Relaxed point defects in LaScO3 (Pnma)

Each is one defect in a periodic cell, named by the atoms that it adds and removes. Nearby atoms may have rearranged, and its site needn't be the most stable one. Unless it was free, the lattice is the bulk crystal's, which may come from another functional.

La in place of one O atom (La17O47Sc16, charge -2, atomic moments summing to 0.8 μB), loosely relaxed in r2SCAN:
80
Lattice="0 0 11.3574 -5.7957 -8.0965 5.6787 5.7957 -8.0965 5.6787" pbc="T T T"
Sc 2.883 -4.041 2.835
La -0.243 -2.159 2.815
O 1.152 -3.683 4.007
O -1.758 -3.645 4.557
O -0.208 -6.073 5.117
Sc -0.052 -8.081 5.706
La 3.224 -6.072 5.694
Sc -0.052 -4.065 5.707
La -2.662 -6.073 5.875
O 0.119 -2.085 6.243
O -4.042 -7.854 6.667
O 1.821 -7.714 6.762
O 1.819 -4.431 6.765
O 4.685 -7.723 7.353
O -1.174 -7.599 7.418
O -1.175 -4.548 7.417
O -2.741 -10.175 7.903
O 3.168 -10.13 7.948
La 0.753 -6.075 8.349
Sc -3.097 -8.224 8.452
Sc 3.001 -8.163 8.502
Sc 2.845 -12.092 8.591
La -0.313 -10.063 8.588
La -0.311 -2.082 8.587
O 3.057 -6.072 8.993
O 1.132 -11.663 9.645
O -4.717 -8.626 9.646
O 1.249 -8.539 9.605
La -1.74 -6.072 9.552
O 1.251 -3.605 9.608
O -1.748 -8.648 10.091
O -1.745 -3.495 10.088
O -1.746 -11.745 10.204
O 4.069 -8.526 10.21
O -0.192 -14.169 10.809
O 0.642 -6.072 10.778
Sc -0.008 -12.087 11.343
La -3.198 -10.117 11.308
La 2.557 -10.07 11.278
Sc -0.043 -7.969 11.269
Sc -0.044 -4.176 11.269
Sc -0.008 -0.058 11.343
Sc 5.745 -8.145 11.37
La 3.02 -6.072 11.412
O 0.133 -10.069 11.846
O 0.135 -2.076 11.847
La -2.888 -6.072 12.005
O 1.752 -12.389 12.348
O -4.155 -7.965 12.557
O 1.706 -7.742 12.561
O 1.705 -4.401 12.561
O -1.112 -12.517 13.03
O 4.582 -7.674 13.044
O -1.16 -7.667 13.098
O -1.16 -4.478 13.098
O -2.63 -10.111 13.626
O 3.057 -10.066 13.579
Sc 2.701 -12.016 14.131
La 0.112 -14.167 14.244
Sc -2.796 -12.078 14.181
La -0.244 -9.986 14.174
Sc 2.883 -8.104 14.193
La 0.29 -6.072 14.164
Sc -2.951 -8.149 14.271
O -3.258 -6.072 14.59
O 2.763 -6.073 14.741
O 1.081 -11.614 15.325
O -4.665 -8.577 15.323
O 1.151 -8.463 15.364
O -1.723 -11.712 15.886
O -1.758 -8.501 15.915
O 4.049 -8.496 15.883
O -0.136 -14.168 16.591
Sc -0.05 -12.096 17.049
La -3.237 -10.171 16.958
La 2.597 -10.125 16.987
O 0.12 -10.06 17.602
O 1.642 -12.275 18.235
O -1.214 -12.566 18.721
La 0.101 -14.169 19.856

Sc in place of one O atom (La16O47Sc17, charge +1, atomic moments summing to 1.7 μB), loosely relaxed in r2SCAN:
80
Lattice="0 0 11.3574 -5.7957 -8.0965 5.6787 5.7957 -8.0965 5.6787" pbc="T T T"
La -0.267 -2.112 2.865
O 1.152 -3.659 4.005
O -1.738 -3.631 4.567
O -0.177 -6.073 5.17
Sc -0.032 -8.092 5.693
La 3.238 -6.072 5.656
Sc -0.032 -4.053 5.693
Sc -0.024 -0.032 5.693
La -2.668 -6.073 5.8
O 0.199 -2.06 6.297
O -4.089 -7.757 6.767
O 1.82 -7.704 6.781
O 1.818 -4.441 6.782
O 4.668 -7.729 7.353
O -1.185 -7.569 7.465
O -1.186 -4.576 7.464
O -2.703 -10.167 7.918
O 3.108 -10.144 7.956
La 0.768 -6.074 8.22
Sc -3.077 -8.238 8.467
Sc 3.008 -8.162 8.513
Sc 2.861 -12.142 8.582
La -0.273 -10.05 8.6
La -0.273 -2.096 8.6
O 2.99 -6.073 9.042
Sc -1.567 -6.071 9.122
O 1.164 -11.636 9.674
O -4.66 -8.613 9.694
O 1.227 -8.451 9.652
O 1.228 -3.693 9.654
O -1.736 -11.708 10.182
O 4.104 -8.572 10.197
O -1.774 -8.367 10.159
O -1.773 -3.777 10.157
O -0.187 -14.169 10.79
O -0.213 -6.072 10.798
Sc -0.007 -12.105 11.338
La -3.164 -10.123 11.308
La 2.589 -10.083 11.269
Sc -0.036 -8.046 11.333
Sc -0.036 -4.1 11.333
Sc -0.007 -0.039 11.337
La 3.168 -6.072 11.448
La -2.782 -6.071 11.706
O 0.127 -10.073 11.866
O 0.127 -2.071 11.865
O 1.705 -12.488 12.447
O 1.682 -7.656 12.517
O 1.681 -4.489 12.519
O -4.155 -7.72 12.589
O -1.13 -12.512 13.03
O 4.562 -7.639 13.004
O -1.205 -7.665 13.074
O -1.206 -4.48 13.073
O -2.69 -10.097 13.635
O 3.094 -10.074 13.596
Sc 2.718 -12.002 14.146
La 0.155 -14.168 14.162
Sc -2.789 -12.08 14.192
La -0.269 -10.034 14.223
Sc 2.882 -8.09 14.183
La 0.254 -6.072 14.163
Sc 2.882 -4.054 14.183
Sc -2.935 -8.099 14.26
O 2.732 -6.073 14.738
O -3.152 -6.072 14.763
O 1.136 -11.628 15.373
O -4.634 -8.605 15.352
O 1.15 -8.485 15.361
O -1.691 -11.668 15.874
O -1.74 -8.513 15.925
O 4.059 -8.533 15.862
O -0.151 -14.169 16.502
La -3.207 -10.159 16.947
La 2.632 -10.118 16.987
Sc -0.024 -12.112 17.05
O 0.199 -10.084 17.655
O 1.64 -12.52 18.269
O -1.234 -12.601 18.682
La 0.19 -14.169 19.809

Sc in place of one O atom (La16O47Sc17, charge +3), relaxed in r2SCAN:
80
Lattice="0 0 11.3574 -5.7957 -8.0965 5.6787 5.7957 -8.0965 5.6787" pbc="T T T"
La -0.254 -2.145 2.853
O 1.141 -3.687 4.023
O -1.742 -3.667 4.59
O -0.186 -6.072 5.213
La 3.253 -6.072 5.64
Sc -0.025 -8.084 5.701
La -2.694 -6.072 5.737
Sc -0.025 -4.061 5.701
Sc -0.026 -0.042 5.696
O 0.201 -2.073 6.32
O -4.105 -7.706 6.814
O 1.817 -7.706 6.802
O 1.816 -4.44 6.803
O 4.662 -7.733 7.338
O -1.231 -7.483 7.558
O -1.232 -4.661 7.557
O -2.728 -10.156 7.92
O 3.13 -10.161 7.958
La 0.905 -6.073 8.238
Sc -3.113 -8.292 8.472
Sc 3.037 -8.194 8.511
Sc 2.865 -12.142 8.581
La -0.25 -10.07 8.611
La -0.249 -2.075 8.61
O 3.061 -6.073 9.04
Sc -1.557 -6.071 9.076
O 1.238 -8.449 9.64
O 1.24 -3.696 9.642
O 1.184 -11.641 9.69
O -4.663 -8.645 9.7
O -1.732 -11.696 10.174
O 4.119 -8.589 10.191
O -1.837 -8.222 10.158
O -1.837 -3.923 10.156
O -0.17 -6.072 10.598
O -0.178 -14.169 10.783
La 2.592 -10.07 11.247
Sc -0.008 -12.107 11.337
La -3.161 -10.115 11.318
Sc -0.029 -8.028 11.329
Sc -0.029 -4.117 11.329
Sc -0.008 -0.039 11.336
La 3.179 -6.072 11.46
La -2.811 -6.072 11.722
O 0.105 -10.051 11.829
O 0.105 -2.093 11.828
O 1.69 -12.537 12.494
O 1.659 -7.645 12.519
O 1.657 -4.5 12.521
O -4.152 -7.725 12.59
O -1.134 -12.51 13.017
O 4.552 -7.653 13
O -1.212 -7.622 13.036
O -1.213 -4.522 13.035
O -2.666 -10.08 13.636
O 3.069 -10.085 13.597
La 0.108 -14.171 14.157
Sc -2.758 -12.047 14.19
Sc 2.681 -11.949 14.15
La -0.255 -10.001 14.212
Sc 2.88 -8.084 14.186
La 0.251 -6.072 14.194
Sc 2.88 -4.061 14.186
Sc -2.931 -8.1 14.259
O -3.138 -6.072 14.72
O 2.748 -6.073 14.728
O 1.133 -11.594 15.379
O -4.613 -8.599 15.367
O 1.14 -8.458 15.379
O -1.676 -11.65 15.868
O -1.742 -8.477 15.948
O 4.062 -8.545 15.854
O -0.124 -14.169 16.515
La -3.204 -10.171 16.927
La 2.634 -10.125 16.998
Sc -0.026 -12.102 17.053
O 0.2 -10.071 17.679
O 1.643 -12.516 18.27
O -1.245 -12.588 18.678
La 0.17 -14.168 19.805

Sc in place of one O atom (La16O47Sc17, charge +5), loosely relaxed in r2SCAN:
80
Lattice="0 0 11.3574 -5.7957 -8.0965 5.6787 5.7957 -8.0965 5.6787" pbc="T T T"
La -0.204 -1.986 2.897
O 1.199 -3.67 3.955
O -1.689 -3.639 4.459
O -0.135 -6.054 5.14
La -2.631 -6.098 5.598
Sc 0.023 -4.043 5.649
Sc -0.016 -8.043 5.696
La 3.102 -6.045 5.755
O 0.219 -1.98 6.099
O 1.731 -7.774 6.791
O -4.052 -7.626 6.847
O 1.692 -4.444 6.82
O 4.563 -7.748 7.266
O -1.212 -7.602 7.345
O -1.194 -4.419 7.354
O 3.134 -10.139 7.897
O -2.731 -10.011 8.15
La -0.147 -1.966 8.428
Sc 2.883 -8.128 8.491
La 0.244 -6.021 8.474
Sc 2.837 -3.999 8.499
Sc -2.823 -12.115 8.563
La -0.244 -10.109 8.633
Sc -2.835 -7.958 8.604
O 2.727 -6.072 8.979
O -2.729 -5.902 9.428
O 0.956 -3.723 9.549
O 1.22 -11.81 9.63
O -4.652 -8.155 9.619
O 1.286 -8.616 9.704
O -1.673 -11.67 10.224
O 4.087 -8.528 10.162
O -1.593 -8.45 10.282
O -0.219 -14.188 10.852
O 0.177 -6.092 10.94
La -3.115 -10.09 11.238
Sc 0.007 -12.147 11.32
La 2.762 -10.166 11.298
Sc 5.733 -8.111 11.332
La 3.042 -6.175 11.33
Sc -0.02 -0.041 11.276
Sc 0.214 -8.249 11.371
Sc 0.333 -4.035 11.468
La -1.96 -6.28 11.89
O 0.299 -2.028 11.895
O 0.34 -10.199 11.956
O -4.044 -7.437 12.296
O 1.696 -12.709 12.521
O 1.87 -7.809 12.521
O 1.94 -4.39 12.487
O -1.235 -12.512 13.013
O -1.032 -4.413 12.982
O 4.703 -7.744 13.08
O -0.969 -7.854 13.164
O -2.804 -10.079 13.57
La 0.056 -14.258 13.835
O 3.151 -10.226 13.795
Sc 2.832 -12.203 14.023
Sc -2.862 -4.018 14.149
La -0.271 -10.1 14.234
Sc -2.915 -8.13 14.22
Sc 2.981 -8.15 14.224
La 0.463 -6.097 14.283
O -2.963 -6.071 14.546
O 2.804 -6.084 14.745
O -4.624 -8.411 15.276
O 1.193 -11.939 15.423
O 1.187 -8.508 15.359
O -1.836 -11.543 15.864
O 4.115 -8.68 15.881
O -1.764 -8.417 15.89
O -0.395 -14.073 16.442
Sc 1.527 -13.785 16.413
La 2.531 -10.015 17.02
Sc -0.308 -11.928 17.07
La -3.082 -9.911 17.168
O 0.113 -10.058 17.597
O 1.811 -12.591 17.985
O -1.071 -12.425 18.834
La 0.271 -14.147 19.841

Sc in place of one O atom (La16O47Sc17, charge -1), loosely relaxed in r2SCAN:
80
Lattice="0 0 11.3574 -5.7957 -8.0965 5.6787 5.7957 -8.0965 5.6787" pbc="T T T"
La -0.249 -2.012 2.874
O 1.187 -3.616 3.992
O -1.733 -3.652 4.492
O -0.15 -6.075 5.121
La 3.107 -6.076 5.749
Sc -0.016 -4.038 5.659
La -2.668 -6.075 5.757
O 0.155 -2.031 6.207
O -4.094 -7.688 6.769
O 1.673 -7.675 6.823
O 1.671 -4.477 6.826
O 4.547 -7.826 7.258
O -1.188 -7.661 7.343
O -1.191 -4.487 7.341
O 3.086 -10.187 7.85
O -2.74 -10.07 8.029
La 0.281 -6.072 8.398
Sc -2.866 -12.112 8.518
Sc 2.87 -8.191 8.46
La -0.302 -10.093 8.567
Sc -2.909 -7.941 8.564
Sc -2.909 -4.207 8.565
La -0.301 -2.054 8.565
O 2.809 -6.074 8.904
O 1.167 -11.751 9.59
O 1.23 -8.571 9.644
O 1.233 -3.572 9.649
O -4.632 -8.338 9.692
O 4.061 -8.633 10.126
O -1.713 -11.636 10.189
O -1.604 -8.498 10.216
O -1.605 -3.65 10.215
Sc -4.188 -6.075 10.563
O -0.247 -14.17 10.834
O 0.276 -6.073 10.817
La -3.18 -10.026 11.217
Sc 0.001 -12.112 11.281
Sc 0.12 -8.167 11.349
La 2.962 -6.072 11.273
Sc 0.119 -3.98 11.35
Sc 0 -0.036 11.283
La 2.684 -10.208 11.36
Sc 5.664 -8.122 11.363
La -2.043 -6.074 11.511
O 0.276 -10.144 11.914
O 0.275 -2.003 11.917
O 1.702 -12.555 12.448
O -4.069 -7.562 12.399
O 1.834 -7.753 12.497
O 1.832 -4.393 12.498
O -1.248 -12.414 12.936
O 4.672 -7.759 13.129
O -1.008 -7.736 13.13
O -1.007 -4.413 13.131
O -2.711 -10.057 13.529
O 3.056 -10.175 13.707
La -0.036 -14.169 13.857
Sc -2.927 -12.054 14.139
Sc -2.903 -8.071 14.14
Sc -2.903 -4.078 14.14
La -0.25 -10.136 14.229
Sc 2.929 -8.134 14.197
La 0.356 -6.075 14.21
O -3.087 -6.074 14.742
O 2.732 -6.075 14.774
O -4.632 -8.492 15.269
O 1.184 -8.535 15.347
O 1.16 -11.908 15.368
O -1.736 -11.614 15.805
O 4.079 -8.608 15.871
O -1.736 -8.496 15.851
O -0.495 -14.172 16.442
La 2.614 -10.219 16.897
Sc -0.132 -12.123 17.041
La -3.113 -10.038 17.038
Sc -0.017 -8.111 17.015
O 0.155 -10.118 17.565
O 1.727 -12.682 18.077
O -1.126 -12.491 18.804
La 0.282 -14.171 19.783

Sc in place of one O atom (La16O47Sc17, charge -3), loosely relaxed in r2SCAN:
80
Lattice="0 0 11.3574 -5.7957 -8.0965 5.6787 5.7957 -8.0965 5.6787" pbc="T T T"
La -0.305 -2.136 2.887
O 1.164 -3.776 3.952
O -1.701 -3.609 4.468
O -0.241 -6.088 5.099
Sc -0.016 -8.091 5.702
La 3.145 -6.044 5.726
Sc -0.018 -4.066 5.656
La -2.689 -6.1 5.85
O 0.167 -2.049 6.181
O -4.1 -7.839 6.767
O 1.633 -7.587 6.849
O 1.744 -4.421 6.793
O 4.362 -7.792 7.082
O -1.204 -7.681 7.38
O -1.115 -4.421 7.352
O -2.661 -10.158 7.981
O 2.999 -10.147 7.968
Sc 2.825 -8.112 8.483
La 0.163 -6.056 8.5
La -0.249 -2.062 8.507
La -0.319 -10.07 8.62
Sc -2.968 -7.998 8.642
O 2.731 -6.074 9.039
O 1.111 -11.71 9.588
O -4.591 -8.917 9.649
O 1.19 -8.521 9.704
O 1.222 -3.635 9.661
O 4.17 -8.453 10.047
O -1.586 -3.472 10.125
O -1.718 -11.758 10.21
O -1.683 -8.56 10.275
O -0.116 -14.183 10.842
O -0.081 -6.08 10.853
La 2.677 -10.128 11.243
Sc -5.648 -8.035 11.241
Sc 0.047 -12.133 11.349
La -3.176 -10.181 11.292
Sc 0.011 -4.036 11.326
Sc 0.009 -0.064 11.27
Sc 0.029 -8.123 11.398
La 3.203 -6.069 11.375
La -2.49 -6.233 11.562
O 0.21 -10.117 11.95
O 0.182 -2.045 11.91
O 1.934 -12.28 12.173
O 1.751 -7.637 12.497
O 1.77 -4.445 12.483
O -4.081 -7.795 12.586
O 4.623 -7.634 12.935
O -1.19 -12.575 12.985
O -1.102 -7.691 13.141
O -1.123 -4.405 13.078
O 3.116 -10.076 13.545
O -2.662 -10.134 13.623
La 0.042 -14.516 13.957
Sc 2.889 -12.103 14.1
Sc 2.935 -8.095 14.128
Sc -2.874 -12.152 14.188
Sc -2.878 -8.133 14.247
La 0.32 -6.049 14.157
La -0.231 -10.156 14.294
O 2.763 -6.086 14.741
O -3.122 -6.109 14.804
O -4.592 -8.59 15.333
Sc 1.752 -13.631 15.426
O 1.212 -8.485 15.36
O 1.335 -11.435 15.587
O 4.153 -8.539 15.732
O -1.678 -11.678 15.871
O -1.699 -8.603 15.898
O -0.216 -14.09 16.464
La 2.725 -10.059 16.951
Sc -0.012 -12.062 17.121
La -3.162 -10.111 17.054
O 0.193 -10.077 17.689
O 1.648 -12.68 18.267
O -1.182 -12.582 18.732
La 0.258 -14.195 19.796
Sc 2.85 -12.191 19.864
Sc -2.88 -12.146 19.861

Sc in place of one O atom (La16O47Sc17, charge +2, atomic moments summing to 0.9 μB), loosely relaxed in r2SCAN:
80
Lattice="0 0 11.3574 -5.7957 -8.0965 5.6787 5.7957 -8.0965 5.6787" pbc="T T T"
La -0.266 -2.115 2.854
O 1.137 -3.668 4.005
O -1.74 -3.648 4.579
O -0.153 -6.072 5.233
La 3.257 -6.072 5.649
Sc -0.029 -8.109 5.69
Sc -0.03 -4.036 5.69
La -2.661 -6.073 5.813
O 0.203 -2.056 6.302
O -4.076 -7.784 6.754
O 1.829 -7.743 6.767
O 1.829 -4.402 6.769
O 4.677 -7.742 7.355
O -1.183 -7.542 7.535
O -1.182 -4.603 7.533
O -2.714 -10.15 7.939
O 3.12 -10.16 7.949
La 0.809 -6.073 8.127
Sc -3.092 -8.247 8.455
Sc 3.012 -8.179 8.513
Sc 2.86 -12.148 8.59
La -0.251 -10.057 8.596
La -0.251 -2.089 8.597
O 3.01 -6.072 9.01
Sc -1.549 -6.072 9.206
O 1.167 -11.635 9.675
O -4.66 -8.612 9.69
O 1.238 -8.482 9.651
O 1.24 -3.663 9.653
O -1.739 -11.7 10.181
O 4.107 -8.586 10.189
O -1.824 -8.187 10.173
O -1.823 -3.958 10.171
O -0.065 -6.072 10.653
O -0.187 -14.169 10.796
Sc -0.011 -12.101 11.332
La -3.161 -10.109 11.313
La 2.583 -10.082 11.263
Sc -0.022 -8.026 11.341
Sc -0.022 -4.119 11.341
Sc -0.011 -0.044 11.332
Sc 5.76 -8.128 11.37
La 3.138 -6.071 11.43
La -2.811 -6.073 11.734
O 0.091 -10.051 11.832
O 0.09 -2.093 11.831
O 1.719 -12.459 12.433
O 1.669 -7.657 12.526
O 1.668 -4.487 12.528
O -4.172 -7.718 12.603
O -1.12 -12.499 13.032
O 4.546 -7.644 12.998
O -1.206 -7.627 13.056
O -1.207 -4.517 13.055
O -2.676 -10.081 13.629
O 3.083 -10.091 13.617
Sc 2.704 -11.995 14.133
La 0.122 -14.168 14.169
Sc -2.784 -12.063 14.192
La -0.266 -10.031 14.212
Sc 2.881 -8.09 14.187
La 0.249 -6.072 14.203
Sc 2.881 -4.054 14.187
Sc -2.935 -8.093 14.269
O 2.736 -6.072 14.744
O -3.148 -6.072 14.763
O 1.136 -11.63 15.368
O -4.63 -8.605 15.353
O 1.136 -8.476 15.361
O -1.687 -11.655 15.867
O -1.74 -8.496 15.938
O 4.056 -8.541 15.861
O -0.161 -14.169 16.502
La -3.212 -10.159 16.942
Sc -0.035 -12.114 17.049
La 2.635 -10.134 16.991
O 0.202 -10.089 17.659
O 1.623 -12.523 18.283
O -1.25 -12.596 18.676
La 0.173 -14.169 19.806

Sc in place of one O atom (La16O47Sc17, charge +4, atomic moments summing to 0.4 μB), loosely relaxed in r2SCAN:
80
Lattice="0 0 11.3574 -5.7957 -8.0965 5.6787 5.7957 -8.0965 5.6787" pbc="T T T"
La -0.21 -2.015 2.885
O 1.21 -3.653 3.986
O -1.691 -3.65 4.484
O -0.137 -6.046 5.158
La -2.623 -6.084 5.639
Sc -0.002 -8.046 5.704
Sc 0.023 -4.034 5.674
La 3.113 -6.049 5.753
O 0.21 -1.998 6.185
O 1.711 -7.7 6.83
O -4.063 -7.644 6.834
O 1.704 -4.451 6.834
O 4.575 -7.733 7.267
O -1.211 -7.597 7.35
O -1.186 -4.429 7.383
O 3.134 -10.149 7.882
O -2.707 -10.042 8.078
La 0.296 -6.031 8.442
Sc -2.931 -4.101 8.431
Sc -2.832 -12.109 8.544
Sc 2.901 -8.134 8.484
La -0.205 -2.012 8.511
La -0.24 -10.103 8.634
Sc -2.861 -8.008 8.576
O 2.757 -6.068 8.988
O -2.968 -6.017 9.325
O 1.226 -11.787 9.643
O -4.65 -8.354 9.641
O 1.116 -3.66 9.596
O 1.29 -8.607 9.695
O -1.667 -11.66 10.211
O 4.089 -8.56 10.163
O -1.593 -8.445 10.257
O -0.196 -14.179 10.845
O 0.199 -6.095 10.897
La -3.126 -10.078 11.227
Sc 0.015 -12.14 11.32
La 2.751 -10.18 11.318
Sc 5.718 -8.157 11.342
La 3.02 -6.136 11.33
Sc -0.021 -0.028 11.274
Sc 0.214 -8.235 11.361
Sc 0.26 -4.008 11.419
La -1.944 -6.227 11.794
O 0.321 -10.182 11.944
O 0.267 -2.016 11.884
O -4.045 -7.402 12.267
O 1.711 -12.676 12.544
O 1.86 -7.791 12.512
O 1.883 -4.385 12.493
O -1.208 -12.535 12.998
O -1.014 -4.455 13.044
O -0.975 -7.783 13.132
O 4.699 -7.739 13.083
O -2.716 -10.061 13.544
La 0.106 -14.243 13.836
O 3.093 -10.201 13.761
Sc -2.915 -12.082 14.164
La -0.242 -10.079 14.233
Sc -2.901 -8.108 14.202
Sc 2.973 -8.132 14.215
Sc -2.864 -4.029 14.166
La 0.439 -6.073 14.287
O -2.996 -6.07 14.593
O 2.797 -6.074 14.745
O -4.61 -8.439 15.274
O 1.193 -8.497 15.367
O 1.18 -11.907 15.467
O -1.789 -11.524 15.844
O 4.11 -8.642 15.873
O -1.751 -8.419 15.874
O -0.4 -14.097 16.417
Sc 1.491 -13.802 16.478
La 2.578 -10.085 16.98
Sc -0.296 -11.902 17.078
La -3.119 -9.943 17.094
O 0.144 -10.052 17.617
O 1.77 -12.59 18.048
O -1.091 -12.455 18.814
La 0.266 -14.15 19.838

Sc in place of one O atom (La16O47Sc17, charge -2, atomic moments summing to 0.7 μB), loosely relaxed in r2SCAN:
80
Lattice="0 0 11.3574 -5.7957 -8.0965 5.6787 5.7957 -8.0965 5.6787" pbc="T T T"
La -0.262 -2.082 2.876
O 1.169 -3.729 3.947
O -1.731 -3.625 4.447
O -0.226 -6.102 5.069
Sc -0.042 -4.079 5.622
Sc -0.01 -8.09 5.688
La 3.139 -6.039 5.711
La -2.675 -6.165 5.775
O 0.097 -2.059 6.135
O 1.708 -7.639 6.798
O 1.709 -4.426 6.764
O -4.157 -7.678 6.907
O 4.514 -7.65 7.234
O -1.182 -4.487 7.271
O -1.161 -7.702 7.413
O 3.092 -10.11 7.921
O -2.703 -10.124 7.982
La -0.172 -1.927 8.45
Sc 2.883 -8.074 8.465
La 0.159 -6.053 8.518
Sc 2.835 -4.039 8.5
La -0.333 -10.058 8.574
Sc -2.927 -7.913 8.72
O 2.722 -6.053 9.029
O 1.152 -11.735 9.564
O 1.074 -3.637 9.583
O -4.581 -8.796 9.691
O 1.227 -8.552 9.653
O 4.139 -8.445 10.1
O -1.833 -3.645 10.139
O -1.715 -11.729 10.154
O -1.643 -8.633 10.29
Sc -3.577 -5.296 10.44
O -0.186 -14.174 10.754
O 0.059 -6.116 10.876
La 2.74 -10.084 11.184
Sc 0.029 -12.124 11.269
La -3.22 -10.22 11.258
Sc -5.665 -7.988 11.258
Sc -0.113 -4.075 11.301
Sc 0.145 -8.18 11.381
La 3.151 -6.05 11.368
O 0.349 -10.176 11.913
La -2.257 -6.662 11.858
O 0.102 -2.045 11.893
O 1.724 -12.574 12.378
O 1.806 -7.653 12.491
O 1.743 -4.391 12.452
O -4.264 -7.941 12.751
O -1.241 -12.487 12.939
O 4.598 -7.562 12.939
O -1.109 -4.456 13.087
O -0.924 -7.963 13.312
O 3.192 -10.041 13.5
O -2.738 -10.152 13.622
La 0.124 -14.122 13.968
Sc 2.926 -12.049 13.975
Sc 2.945 -8.081 14.144
La 0.338 -6.064 14.145
La -0.278 -10.115 14.216
Sc -2.902 -8.201 14.306
O -3.078 -6.11 14.661
O 2.731 -6.067 14.733
O 1.155 -11.695 15.272
O 1.236 -8.546 15.367
O -4.57 -8.584 15.462
O 4.132 -8.541 15.786
O -1.796 -11.704 15.87
O -1.772 -8.555 16.015
O -0.117 -14.072 16.387
La 2.648 -10.07 16.939
Sc -0.094 -12.043 17.03
Sc 5.773 -8.11 17.019
La -3.237 -10.137 17.072
O 0.2 -10.088 17.595
O 1.673 -12.493 18.121
O -1.197 -12.573 18.677
La 0.272 -14.165 19.755
Sc 2.876 -12.156 19.789
Sc -2.894 -12.132 19.83
